Relaxed structures from a DFT study of an O vacancy holding one H in amorphous In-Ga oxide (In:Ga = 1:1)

They can include metastable forms and reference structures, such as a clean host or a free molecule. Learned potentials proposed many of the starting structures, and made any amorphous part.

A periodic cell (Ga36HIn36O107, charge +1), relaxed in HSE06:
180
Lattice="13.3057 0 0 0 13.3057 0 0 0 13.3057" pbc="T T T"
O 2.467 2.632 0.012
In 8.754 6.201 0.109
O 11.578 10.793 0.089
In 11.11 12.872 0.079
O 10.213 7.699 0.235
O 5.298 2.658 0.529
O 2.185 5.841 0.469
In 0.599 1.627 0.605
In 5.961 8.266 0.703
O 8.05 4.169 0.771
O 6.67 6.251 0.816
Ga 11.843 4.074 0.9
O 6.004 10.369 0.889
In 2.89 7.606 1.042
Ga 9.188 2.781 1.18
Ga 7.897 0.001 1.303
Ga 2.283 10.992 1.321
O 9.443 12.397 1.34
Ga 3.64 2.811 1.439
O 12.597 5.679 1.354
O 12.122 0.608 1.529
In 12.918 9.627 1.549
O 1.84 9.233 1.605
O 9.305 9.628 1.76
O 8.033 1.667 2.016
O 0.031 3.21 1.969
In 1.19 5.036 2.037
O 0.578 11.364 2.018
O 10.572 3.527 2.08
O 4.564 7.899 2.28
O 6.454 12.979 2.345
O 1.285 0.693 2.381
O 9.189 6.297 2.381
O 4.066 1.379 2.529
Ga 9.883 8.022 2.476
O 3.489 11.792 2.49
O 2.878 3.95 2.639
In 7.145 5.281 2.645
O 11.775 8.21 2.591
Ga 9.74 11.165 2.676
Ga 12.913 12.725 2.678
In 6.086 1.822 2.825
In 5.53 11.188 2.854
O 5.585 3.904 3.026
Ga 2.865 0.14 3.17
O 11.454 11.422 3.275
O 1.052 6.652 3.427
In 13.064 2.102 3.72
O 6.228 9.368 3.706
O 8.256 3.875 3.812
In 10.121 4.728 3.798
Ga 12.599 7.09 3.808
O 8.369 11.32 3.91
Ga 4.072 4.369 3.988
Ga 5.079 7.772 4.055
O 11.967 5.431 4.214
O 6.54 6.596 4.234
O 9.298 8.542 4.243
O 12.733 0.157 4.355
O 3.741 6.145 4.396
Ga 7.798 9.64 4.584
O 6.809 1.537 4.764
O 11.429 2.924 4.909
O 5.774 12.085 4.859
O 2.61 0.28 4.96
O 0.988 3.186 4.956
Ga 2.095 6.675 4.983
In 7.699 13.001 4.95
Ga 11.516 12.066 5.092
Ga 7.633 3.064 5.348
O 12.089 7.979 5.373
O 10.061 13.284 5.353
O 3.989 3.297 5.474
O 9.1 5.754 5.521
O 1.55 8.362 5.615
O 4.435 8.381 5.717
Ga 10.471 8.771 5.676
Ga 7.284 6.003 5.796
O 10.51 10.58 5.828
Ga 10.542 1.662 5.896
In 12.888 4.417 5.879
In 2.393 2.093 6.104
O 2.965 11.113 6.05
O 6.599 4.32 6.206
Ga 2.938 9.347 6.218
O 1.041 5.893 6.274
O 12.841 11.647 6.325
O 7.826 9.795 6.4
In 4.553 12.365 6.403
O 8.935 2.428 6.465
In 1.418 12.498 6.542
In 0.056 7.668 7.028
O 7.851 12.855 7.03
O 0.769 1.124 7.072
Ga 9.877 6.083 7.13
O 11.65 5.644 7.182
O 9.735 7.949 7.23
In 4.787 4.062 7.251
In 9.236 11.318 7.25
O 3.309 0.322 7.417
O 6.821 6.916 7.358
O 3.673 5.803 7.535
O 11.183 1.846 7.658
In 4.677 7.557 7.733
Ga 7.665 8.735 7.93
O 0.13 3.843 7.974
O 2.934 8.837 8.032
O 3.033 3.054 8.08
Ga 12.526 10.927 8.05
Ga 12.969 2.03 8.174
H 9.004 5.39 8.219
O 12.241 9.053 8.183
O 1.077 11.159 8.293
O 5.842 9.128 8.389
O 5.533 12.033 8.415
Ga 6.831 0.035 8.483
In 9.305 2.178 8.539
O 10.925 11.792 8.486
In 2.085 4.919 8.624
O 5.731 1.525 8.692
Ga 12.274 5.316 8.905
O 0.503 6.443 8.903
O 8.872 10.077 8.893
O 8.006 3.682 9.114
In 3.51 1.273 9.206
O 5.531 4.429 9.195
Ga 2.069 9.951 9.225
In 10.387 8.383 9.26
In 7.21 5.756 9.374
Ga 5.24 10.511 9.411
O 8.26 0.536 9.551
O 8.166 7.73 9.578
Ga 6.42 2.91 9.713
O 10.851 6.35 9.747
O 13.05 1.32 9.849
O 3.528 10.683 10.12
O 12.078 4.071 10.274
O 2.843 6.519 10.29
In 10.049 11.443 10.336
O 5.766 7.024 10.436
O 9.939 2.611 10.539
Ga 1.181 7.201 10.533
O 1.054 9.009 10.465
O 12.859 11.617 10.466
O 2.322 13.258 10.513
O 1.787 3.947 10.683
Ga 0.487 13.149 10.709
In 10.003 4.718 10.878
Ga 6.987 8.358 10.913
O 6.232 10.054 10.882
O 4.153 2.159 10.974
O 10.838 9.501 10.984
In 11.689 1.853 11.353
Ga 0.187 4.375 11.447
Ga 4.266 6.567 11.437
O 10.46 13.231 11.403
O 6.87 2.498 11.487
O 8.039 5.354 11.474
Ga 3.237 11.94 11.494
In 8.662 1.159 11.569
O 0.085 6.194 11.62
In 12.836 10.015 11.667
Ga 3.188 3.517 11.799
O 8.685 11.114 11.945
O 4.935 12.544 11.882
O 4.522 4.809 12.066
O 13.097 0.49 12.346
In 5.405 1.176 12.373
In 6.647 11.318 12.471
O 7.681 8.335 12.622
O 12.762 3.223 12.721
O 7.269 0.1 12.844
In 6.428 4.292 12.775
O 10.661 5.092 12.839
O 4.289 7.838 12.764
O 2.206 11.433 12.865
In 9.647 9.606 12.952
O 9.943 1.772 13.143
In 12.046 6.846 13.086
O 13.136 8.578 13.077

A periodic cell (Ga36HIn36O107, charge +1), relaxed in r2SCAN:
180
Lattice="13.3057 0 0 0 13.3057 0 0 0 13.3057" pbc="T T T"
O 2.347 2.762 0.14
In 8.691 6.237 0.098
O 11.578 10.824 0.09
In 11.062 12.879 0.079
O 10.171 7.719 0.327
O 2.139 5.856 0.367
O 5.254 2.66 0.503
In 0.561 1.619 0.568
O 8.002 4.22 0.771
O 6.621 6.309 0.85
In 5.942 8.325 0.804
Ga 11.822 4.05 0.913
O 5.956 10.417 0.942
Ga 9.146 2.831 1.115
In 2.841 7.605 1.075
Ga 7.883 0.046 1.328
O 12.57 5.661 1.339
Ga 2.263 10.992 1.281
O 9.452 12.471 1.421
O 12.107 0.603 1.54
Ga 3.636 2.822 1.473
In 12.897 9.662 1.562
O 1.812 9.245 1.652
O 9.282 9.64 1.803
O 0.01 3.204 1.945
O 8.05 1.723 2.026
In 1.19 5.011 1.965
O 0.585 11.397 2.023
O 10.52 3.551 2.056
O 4.507 7.842 2.331
O 1.294 0.728 2.371
O 9.188 6.284 2.411
O 3.48 11.806 2.433
Ga 9.877 8.012 2.467
O 6.528 13.005 2.485
O 4.058 1.405 2.58
O 11.778 8.182 2.563
O 2.882 4.006 2.655
In 7.125 5.351 2.664
Ga 9.7 11.179 2.709
Ga 12.828 12.673 2.687
In 6.087 1.876 2.801
In 5.52 11.197 2.889
O 5.567 3.953 3.007
Ga 2.871 0.124 3.154
O 11.462 11.335 3.265
O 1.053 6.65 3.369
O 6.228 9.302 3.636
In 13.298 1.988 3.683
O 8.229 3.975 3.812
In 10.118 4.716 3.827
Ga 12.606 7.104 3.811
O 8.334 11.253 3.934
Ga 4.075 4.407 4.007
Ga 5.067 7.762 4.1
O 11.96 5.441 4.244
O 6.565 6.616 4.326
O 9.268 8.443 4.259
O 12.807 0.034 4.413
O 3.757 6.175 4.463
Ga 7.771 9.566 4.562
O 6.755 1.572 4.767
O 11.632 2.823 4.783
O 2.544 0.253 4.935
Ga 2.078 6.704 4.941
O 5.758 12.016 4.857
In 7.644 13.012 4.877
O 1.168 3.083 4.956
Ga 11.47 11.959 5.107
O 10.011 13.194 5.095
Ga 7.654 3.06 5.308
O 12.096 8.019 5.356
O 4.065 3.346 5.492
Ga 10.646 1.517 5.636
O 1.53 8.374 5.592
In 12.993 4.328 5.729
O 4.443 8.443 5.739
Ga 10.434 8.696 5.676
O 9.179 5.708 5.777
O 10.445 10.515 5.824
Ga 7.355 6.019 5.868
O 3 11.139 6.027
O 9.187 2.545 6.105
In 2.56 2.051 6.171
O 1.027 5.869 6.201
Ga 2.905 9.366 6.233
O 6.712 4.318 6.264
In 1.315 12.401 6.295
O 7.782 9.724 6.374
O 12.695 11.707 6.476
In 4.627 12.364 6.473
O 7.86 12.942 6.999
In 0.028 7.596 7.052
In 9.115 11.341 7.163
O 3.866 0.757 7.304
O 1.091 0.933 7.293
In 4.895 4.068 7.256
O 9.757 7.972 7.331
O 11.244 1.305 7.404
O 11.766 5.97 7.361
Ga 9.934 6.077 7.39
O 6.854 6.95 7.422
O 3.833 5.806 7.649
O 0.061 3.557 7.728
In 4.684 7.622 7.732
Ga 12.933 1.734 7.992
H 10.871 3.849 7.961
O 2.872 8.773 8.026
Ga 7.57 8.782 7.973
In 9.62 2.606 8.179
O 3.142 3.17 8.218
O 1.204 11.13 8.161
O 12.389 9.061 8.254
Ga 12.641 10.985 8.255
O 5.636 12.015 8.322
O 5.784 9.172 8.444
O 7.681 1.992 8.487
Ga 6.953 0.109 8.607
Ga 12.495 4.894 8.643
O 10.812 11.322 8.609
In 2.368 5.006 8.902
O 9.185 5.299 8.918
O 0.596 6.227 8.931
O 8.557 10.23 8.864
In 10.396 9.029 9.045
O 5.928 4.31 9.127
Ga 2.091 9.948 9.218
In 3.473 1.294 9.279
Ga 5.274 10.622 9.431
In 7.221 5.946 9.48
O 5.585 1.068 9.627
Ga 6.483 2.689 9.691
O 8.17 7.894 9.662
O 12.949 1.355 9.794
O 8.047 12.994 10.039
O 3.531 10.714 10.113
O 11.938 4.294 10.264
O 12.98 11.6 10.268
O 9.804 2.558 10.375
O 2.837 6.605 10.373
In 9.586 11.59 10.358
O 5.732 7.122 10.499
Ga 1.115 7.228 10.515
O 1.026 9.036 10.452
O 2.288 13.262 10.484
Ga 0.455 13.207 10.648
O 1.668 4.052 10.786
In 9.848 4.612 10.872
O 6.2 10.147 10.942
Ga 6.969 8.474 10.976
O 10.742 9.552 11.018
O 3.897 2.289 11.113
In 11.58 1.844 11.324
O 10.485 13.235 11.398
In 8.592 1.106 11.505
O 6.949 2.593 11.498
Ga 0.044 4.499 11.478
O 7.928 5.341 11.501
Ga 4.256 6.685 11.535
Ga 3.16 11.927 11.505
O 13.249 6.317 11.598
In 12.775 10.091 11.641
Ga 3.055 3.666 11.957
O 4.468 4.906 12.087
O 4.784 12.55 12.068
In 5.347 1.23 12.177
O 8.624 11.176 12.184
O 13.07 0.486 12.302
In 6.56 11.429 12.531
O 12.658 3.243 12.674
O 7.671 8.349 12.678
In 6.356 4.302 12.79
O 10.592 5.17 12.754
O 4.257 7.961 12.834
O 2.05 11.379 12.812
O 7.187 0.186 12.913
In 9.616 9.609 12.987
O 9.915 1.85 13.05
O 13.117 8.64 13.067
In 12.004 6.918 13.153

A periodic cell (Ga36HIn36O107, charge +1), relaxed in HSE06:
180
Lattice="13.3057 0 0 0 13.3057 0 0 0 13.3057" pbc="T T T"
In 8.639 6.302 0.012
O 2.372 2.722 0.144
O 11.585 10.809 0.068
In 11.087 12.854 0.067
O 2.187 5.853 0.42
O 10.156 7.749 0.401
O 5.256 2.669 0.474
In 0.609 1.557 0.575
O 7.989 4.28 0.739
In 5.95 8.357 0.801
O 6.631 6.375 0.863
O 5.99 10.433 0.943
Ga 9.136 2.896 1.079
Ga 11.958 3.897 1.094
In 2.884 7.601 1.081
Ga 7.902 0.087 1.319
O 12.589 5.585 1.29
Ga 2.26 10.989 1.3
O 9.469 12.511 1.418
O 12.151 0.548 1.516
Ga 3.663 2.811 1.476
In 12.922 9.584 1.521
O 1.813 9.223 1.581
O 9.265 9.686 1.799
O 8.025 1.78 1.969
O 0.108 3.131 2.02
In 1.222 5.017 1.988
O 0.562 11.326 2.024
O 10.492 3.598 2.064
O 1.362 0.674 2.336
O 4.519 7.876 2.339
O 9.15 6.336 2.434
Ga 9.876 8.051 2.436
O 3.499 11.773 2.455
O 6.568 13.021 2.493
O 4.108 1.389 2.568
In 7.083 5.38 2.637
O 11.783 8.168 2.586
O 2.898 3.984 2.654
Ga 9.678 11.214 2.708
Ga 12.796 12.598 2.678
In 6.114 1.892 2.829
In 5.549 11.224 2.89
O 5.556 3.955 3.003
Ga 2.929 0.105 3.154
O 11.426 11.336 3.283
O 1.012 6.623 3.394
O 6.21 9.347 3.673
In 0.196 1.86 3.764
O 8.203 4.035 3.8
In 10.035 4.88 3.772
Ga 12.574 7.074 3.846
O 8.325 11.283 3.949
Ga 4.065 4.394 4.021
Ga 5.056 7.79 4.103
O 9.259 8.482 4.243
O 11.912 5.402 4.265
O 6.528 6.623 4.322
O 12.896 13.23 4.399
O 3.713 6.16 4.469
Ga 7.771 9.592 4.567
O 6.826 1.596 4.762
O 11.829 2.666 4.814
O 2.5 0.3 4.905
O 1.284 3.118 4.945
O 5.723 12.088 4.856
In 7.633 13.018 4.901
Ga 2.04 6.685 4.965
Ga 11.477 11.944 5.122
O 10.045 13.194 5.108
Ga 7.699 3.096 5.303
O 12.046 7.984 5.375
O 4.103 3.334 5.51
Ga 10.684 1.511 5.636
O 1.497 8.347 5.636
In 13.016 4.25 5.681
O 4.391 8.451 5.724
Ga 10.399 8.699 5.677
O 9.164 5.768 5.777
O 10.447 10.512 5.85
Ga 7.337 6.036 5.858
O 2.964 11.148 5.999
O 9.259 2.605 6.056
In 2.588 2.05 6.202
O 0.929 5.864 6.181
Ga 2.856 9.378 6.237
O 6.726 4.329 6.26
In 1.298 12.425 6.281
O 7.775 9.742 6.378
O 12.693 11.708 6.498
In 4.611 12.317 6.5
O 7.873 12.924 7
In 13.276 7.58 7.064
O 1.028 0.963 7.221
In 4.902 4.101 7.25
In 9.125 11.335 7.176
O 3.758 0.663 7.328
O 9.72 8 7.337
O 11.208 1.295 7.433
Ga 9.904 6.1 7.407
O 6.819 6.965 7.402
O 11.719 6.067 7.534
O 13.294 3.55 7.695
O 3.84 5.819 7.685
In 4.671 7.647 7.7
Ga 12.898 1.732 7.997
H 10.811 3.898 7.956
O 2.897 8.816 8.03
Ga 7.566 8.788 7.971
In 9.63 2.598 8.157
O 3.16 3.167 8.229
O 1.204 11.132 8.17
O 12.384 9.067 8.264
Ga 12.645 10.983 8.261
O 5.643 11.997 8.318
O 5.779 9.173 8.447
O 7.706 1.987 8.459
Ga 6.967 0.101 8.598
O 10.814 11.324 8.634
Ga 12.525 4.899 8.665
O 9.114 5.318 8.897
O 0.647 6.186 8.946
O 8.564 10.234 8.867
In 2.42 4.996 8.971
In 10.396 9.044 9.033
O 5.927 4.294 9.105
Ga 2.083 9.953 9.234
In 3.486 1.287 9.287
Ga 5.262 10.615 9.437
O 5.588 1.081 9.536
In 7.168 5.958 9.468
O 8.137 7.894 9.643
Ga 6.502 2.679 9.653
O 12.929 1.336 9.794
O 8.059 13.01 10.036
O 3.524 10.725 10.126
O 11.962 4.246 10.27
O 12.999 11.58 10.292
O 9.805 2.564 10.364
O 2.838 6.589 10.417
In 9.581 11.601 10.36
O 5.713 7.137 10.501
Ga 1.114 7.201 10.534
O 1.024 9.009 10.453
O 2.285 13.271 10.488
Ga 0.45 13.203 10.651
O 1.678 4.027 10.824
In 9.808 4.628 10.787
O 6.196 10.155 10.945
Ga 6.958 8.482 10.957
O 10.724 9.528 11.006
O 3.927 2.265 11.111
In 11.576 1.866 11.33
O 10.482 13.244 11.419
In 8.606 1.117 11.501
O 6.943 2.555 11.464
Ga 0.04 4.47 11.507
O 7.839 5.308 11.452
Ga 3.175 11.951 11.511
O 13.271 6.282 11.622
Ga 4.268 6.675 11.556
In 12.736 10.041 11.612
Ga 3.078 3.629 11.967
O 4.817 12.563 12.035
O 4.474 4.89 12.088
In 5.366 1.226 12.195
O 8.629 11.158 12.17
O 13.077 0.512 12.291
In 6.578 11.434 12.524
O 10.462 5.373 12.559
O 7.683 8.342 12.646
O 12.627 3.242 12.726
In 6.369 4.272 12.735
O 4.279 7.958 12.844
O 7.205 0.179 12.906
O 2.103 11.445 12.854
O 9.902 1.901 13.032
O 13.032 8.582 13.031
In 9.634 9.617 12.992
In 11.934 6.846 13.128

A periodic cell (Ga36HIn36O107, charge +1), relaxed in r2SCAN:
180
Lattice="13.3057 0 0 0 13.3057 0 0 0 13.3057" pbc="T T T"
O 2.385 2.681 0.05
In 10.952 12.894 0.045
In 8.711 6.234 0.144
O 11.574 10.819 0.096
O 2.049 5.884 0.415
O 10.238 7.698 0.367
O 5.251 2.688 0.54
In 0.532 1.597 0.565
O 8.021 4.189 0.745
In 5.95 8.309 0.738
O 6.612 6.281 0.848
Ga 11.812 4.043 0.903
O 5.967 10.407 0.881
In 2.865 7.608 1.023
Ga 9.112 2.745 1.067
Ga 7.853 0.003 1.34
Ga 2.249 10.979 1.315
O 9.42 12.437 1.445
O 12.072 0.591 1.481
Ga 3.597 2.802 1.451
O 12.49 5.66 1.502
In 12.896 9.655 1.553
O 1.806 9.219 1.651
O 9.292 9.634 1.828
O 7.992 1.69 2.017
O 13.297 3.2 1.961
O 10.515 3.438 2.012
In 1.158 4.999 2.011
O 0.57 11.386 2.043
O 4.515 7.882 2.299
O 1.27 0.745 2.353
O 9.171 6.279 2.402
O 4.057 1.366 2.517
Ga 9.88 8.005 2.496
O 3.46 11.805 2.456
O 6.519 12.978 2.545
O 2.853 3.967 2.643
Ga 12.814 12.705 2.649
In 7.108 5.331 2.668
O 11.778 8.259 2.695
Ga 9.718 11.177 2.745
In 6.067 1.885 2.826
In 5.484 11.184 2.86
O 5.536 3.954 3.033
Ga 2.834 0.14 3.155
O 11.441 11.44 3.331
O 0.949 6.549 3.468
In 13.231 2.057 3.736
O 8.17 3.844 3.728
In 10.089 4.541 3.744
O 6.211 9.335 3.668
Ga 12.562 7.107 3.876
Ga 4.034 4.386 4.007
O 8.363 11.304 3.994
Ga 5.057 7.762 4.073
O 12.792 0.129 4.344
O 6.539 6.627 4.295
O 9.318 8.534 4.279
O 3.696 6.161 4.427
O 11.667 5.618 4.531
Ga 7.764 9.606 4.572
O 6.701 1.577 4.812
O 11.525 2.93 4.833
O 2.478 0.348 4.91
O 1.094 3.292 4.92
O 5.668 12.011 4.889
In 7.534 13 4.905
Ga 2.038 6.684 4.972
Ga 11.535 12.198 5.158
Ga 7.585 3.095 5.301
O 10.087 0.072 5.444
O 1.506 8.445 5.436
O 4.018 3.297 5.481
O 9.115 5.699 5.476
O 11.972 7.875 5.57
O 4.414 8.385 5.743
Ga 10.432 8.979 5.706
Ga 7.357 6.053 5.849
O 10.501 10.73 5.832
Ga 10.567 1.761 5.944
In 12.947 4.356 5.92
O 2.958 11.134 5.996
In 2.431 2.104 6.142
Ga 2.909 9.377 6.137
O 6.63 4.37 6.217
Ga 10.617 6.42 6.175
O 9.025 2.705 6.319
O 0.954 6.011 6.305
O 7.857 9.745 6.381
O 12.761 11.826 6.505
In 1.402 12.544 6.507
In 4.586 12.303 6.554
O 0.698 1.224 6.992
O 7.743 12.896 7.014
O 11.46 5.219 7.239
In 0.311 7.919 7.165
O 9.872 7.886 7.153
In 9.183 11.453 7.228
In 4.843 4.018 7.264
O 3.2 0.302 7.39
O 6.835 6.949 7.389
O 3.724 5.749 7.623
O 11.186 2.154 7.673
In 4.622 7.549 7.751
O 2.633 8.71 7.932
Ga 7.566 8.754 7.931
O 0.275 3.888 8.036
O 3.092 3.053 8.134
Ga 12.959 2.086 8.178
O 12.306 9.203 8.227
Ga 12.534 11.125 8.284
O 1.152 11.197 8.255
In 9.362 3.196 8.361
O 5.742 9.134 8.38
O 5.548 11.981 8.406
Ga 6.932 0.057 8.631
O 10.787 11.778 8.588
In 2.136 4.915 8.73
O 5.471 1.291 8.823
Ga 12.362 5.261 8.833
O 8.767 10.069 8.801
H 10.133 6.185 8.93
O 0.466 6.506 8.919
O 7.922 1.803 9.009
O 5.911 4.261 9.083
In 10.398 8.617 9.127
Ga 2.039 9.954 9.222
In 3.414 1.205 9.251
In 7.357 5.765 9.38
Ga 5.272 10.537 9.464
O 10.793 6.451 9.595
O 8.197 7.761 9.577
Ga 6.391 2.626 9.683
O 13.07 1.354 9.837
O 3.524 10.596 10.133
O 7.786 12.731 10.166
O 12.037 4.147 10.258
O 2.812 6.557 10.297
In 9.605 11.498 10.33
O 12.904 11.595 10.3
O 5.777 6.979 10.406
O 9.881 2.65 10.526
O 1.012 9.041 10.49
O 2.288 13.195 10.529
Ga 1.137 7.234 10.581
O 1.747 3.974 10.72
Ga 0.459 13.151 10.685
Ga 7.003 8.305 10.944
O 6.249 9.995 10.918
O 4.061 2.154 11.037
In 9.986 4.69 10.961
O 10.735 9.539 10.978
In 8.564 1.094 11.312
In 11.6 1.793 11.293
O 10.438 13.215 11.318
Ga 4.266 6.594 11.429
O 6.828 2.498 11.493
Ga 0.133 4.38 11.463
O 8.006 5.35 11.506
Ga 3.187 11.861 11.506
O 0.004 6.21 11.618
In 12.727 10.063 11.639
Ga 3.143 3.528 11.847
O 4.85 12.513 11.91
O 4.478 4.831 12.041
O 8.692 11.131 12.201
O 13.045 0.446 12.303
In 5.351 1.162 12.392
In 6.636 11.394 12.422
O 7.719 8.261 12.647
O 12.693 3.206 12.702
In 6.39 4.289 12.752
O 4.281 7.859 12.761
O 2.104 11.359 12.844
O 7.18 0.133 12.929
O 10.667 5.133 12.867
In 9.667 9.573 13.009
O 9.829 1.69 13.056
O 13.111 8.607 13.067
In 12.074 6.85 13.19

A periodic cell (Ga36HIn36O107, charge +1), relaxed in HSE06:
180
Lattice="13.3057 0 0 0 13.3057 0 0 0 13.3057" pbc="T T T"
O 2.374 2.684 0.069
In 8.694 6.224 0.138
O 11.571 10.809 0.083
In 10.942 12.871 0.073
O 10.219 7.685 0.346
O 2.078 5.907 0.438
O 5.232 2.658 0.522
In 0.532 1.594 0.572
O 8.003 4.188 0.744
In 5.951 8.3 0.737
Ga 11.805 4.039 0.881
O 6.624 6.291 0.875
O 5.973 10.387 0.902
In 2.882 7.622 1.037
Ga 9.095 2.748 1.082
Ga 7.839 0.019 1.321
Ga 2.241 10.997 1.33
O 12.501 5.651 1.442
O 9.395 12.435 1.44
O 12.081 0.567 1.463
Ga 3.598 2.799 1.459
In 12.907 9.638 1.514
O 1.8 9.229 1.605
O 9.314 9.642 1.819
O 7.968 1.694 2.019
O 13.296 3.2 1.953
O 10.504 3.467 1.998
In 1.155 5.006 1.987
O 0.548 11.365 2.058
O 4.522 7.902 2.307
O 1.256 0.734 2.353
O 9.174 6.295 2.402
Ga 9.882 8.017 2.493
O 3.449 11.804 2.488
O 6.453 12.992 2.45
O 4.033 1.387 2.561
O 2.848 3.98 2.634
In 7.084 5.322 2.668
O 11.782 8.264 2.674
Ga 9.707 11.186 2.745
Ga 12.808 12.702 2.66
In 6.051 1.846 2.852
In 5.492 11.21 2.876
O 5.532 3.926 3.04
Ga 2.817 0.143 3.17
O 0.935 6.554 3.448
O 11.413 11.472 3.352
In 13.23 2.072 3.731
O 8.182 3.878 3.725
In 10.081 4.603 3.704
O 6.194 9.374 3.714
Ga 12.56 7.127 3.873
Ga 4.024 4.383 4.001
O 8.345 11.329 3.985
Ga 5.063 7.779 4.073
O 12.758 0.163 4.333
O 6.53 6.63 4.287
O 9.318 8.58 4.271
O 3.684 6.157 4.425
O 11.654 5.645 4.519
Ga 7.761 9.639 4.59
O 6.767 1.575 4.804
O 11.536 2.962 4.816
O 2.43 0.354 4.916
Ga 2.027 6.696 4.946
O 5.722 12.084 4.896
O 1.076 3.266 4.952
In 7.622 13.024 4.975
Ga 11.511 12.236 5.166
Ga 7.603 3.118 5.291
O 10.062 0.129 5.391
O 1.507 8.452 5.441
O 4 3.313 5.49
O 9.109 5.73 5.471
O 11.969 7.9 5.549
O 4.396 8.383 5.736
Ga 10.44 9.006 5.692
Ga 7.35 6.058 5.841
O 10.487 10.759 5.85
Ga 10.566 1.804 5.913
In 12.943 4.368 5.911
O 2.984 11.143 6.006
In 2.438 2.097 6.15
Ga 2.901 9.388 6.143
O 6.614 4.377 6.188
Ga 10.613 6.437 6.168
O 9.037 2.748 6.322
O 0.925 6.032 6.263
O 7.851 9.738 6.401
O 12.751 11.881 6.513
In 1.419 12.546 6.526
In 4.621 12.289 6.555
O 0.763 1.212 7.074
In 0.301 7.908 7.147
O 9.889 7.911 7.137
O 7.803 12.875 7.055
O 11.486 5.253 7.221
In 4.837 4.047 7.251
In 9.176 11.39 7.285
O 3.259 0.307 7.376
O 6.822 6.943 7.381
O 11.206 2.165 7.641
O 3.72 5.752 7.66
In 4.609 7.554 7.723
O 2.654 8.717 7.93
Ga 7.555 8.727 7.942
O 0.284 3.897 8.034
O 3.124 3.055 8.146
Ga 12.967 2.095 8.185
O 12.317 9.195 8.206
O 1.153 11.163 8.22
Ga 12.541 11.12 8.268
In 9.391 3.176 8.368
O 5.736 9.103 8.405
O 5.592 11.944 8.387
Ga 6.96 0.04 8.65
O 10.788 11.722 8.618
In 2.147 4.892 8.765
Ga 12.367 5.277 8.822
O 8.764 10.024 8.833
O 5.496 1.233 8.913
H 10.137 6.184 8.943
O 0.485 6.503 8.907
O 7.934 1.81 8.972
O 5.945 4.239 9.049
In 10.415 8.615 9.114
In 3.433 1.202 9.243
Ga 2.039 9.948 9.221
In 7.327 5.767 9.419
Ga 5.269 10.525 9.466
O 10.808 6.482 9.576
O 8.17 7.733 9.58
Ga 6.423 2.615 9.668
O 13.039 1.347 9.839
O 3.519 10.609 10.126
O 12.022 4.164 10.236
O 7.851 12.741 10.158
O 2.805 6.533 10.327
O 12.95 11.589 10.294
O 5.771 6.961 10.442
In 9.613 11.481 10.359
O 9.898 2.602 10.544
O 1.013 9.03 10.482
O 2.298 13.189 10.5
Ga 1.136 7.225 10.577
O 1.739 3.962 10.735
Ga 0.474 13.162 10.681
In 9.963 4.654 10.939
Ga 6.988 8.302 10.949
O 6.238 9.994 10.926
O 10.737 9.535 10.966
O 4.032 2.127 11.054
In 8.576 1.076 11.341
In 11.601 1.753 11.318
Ga 0.111 4.369 11.445
O 10.448 13.184 11.365
O 6.832 2.483 11.482
O 7.987 5.318 11.514
Ga 4.259 6.573 11.454
Ga 3.192 11.872 11.505
O 0.008 6.197 11.615
In 12.714 10.06 11.614
Ga 3.136 3.507 11.86
O 4.859 12.502 11.918
O 4.481 4.807 12.049
O 8.667 11.085 12.195
O 13.079 0.46 12.299
In 5.357 1.149 12.369
In 6.621 11.368 12.452
O 7.704 8.245 12.645
O 12.675 3.199 12.689
In 6.386 4.25 12.748
O 10.643 5.13 12.833
O 4.288 7.844 12.776
O 7.186 0.118 12.901
O 2.135 11.402 12.868
O 13.068 8.6 13.034
In 9.669 9.561 13.009
O 9.802 1.678 13.079
In 12.045 6.839 13.152
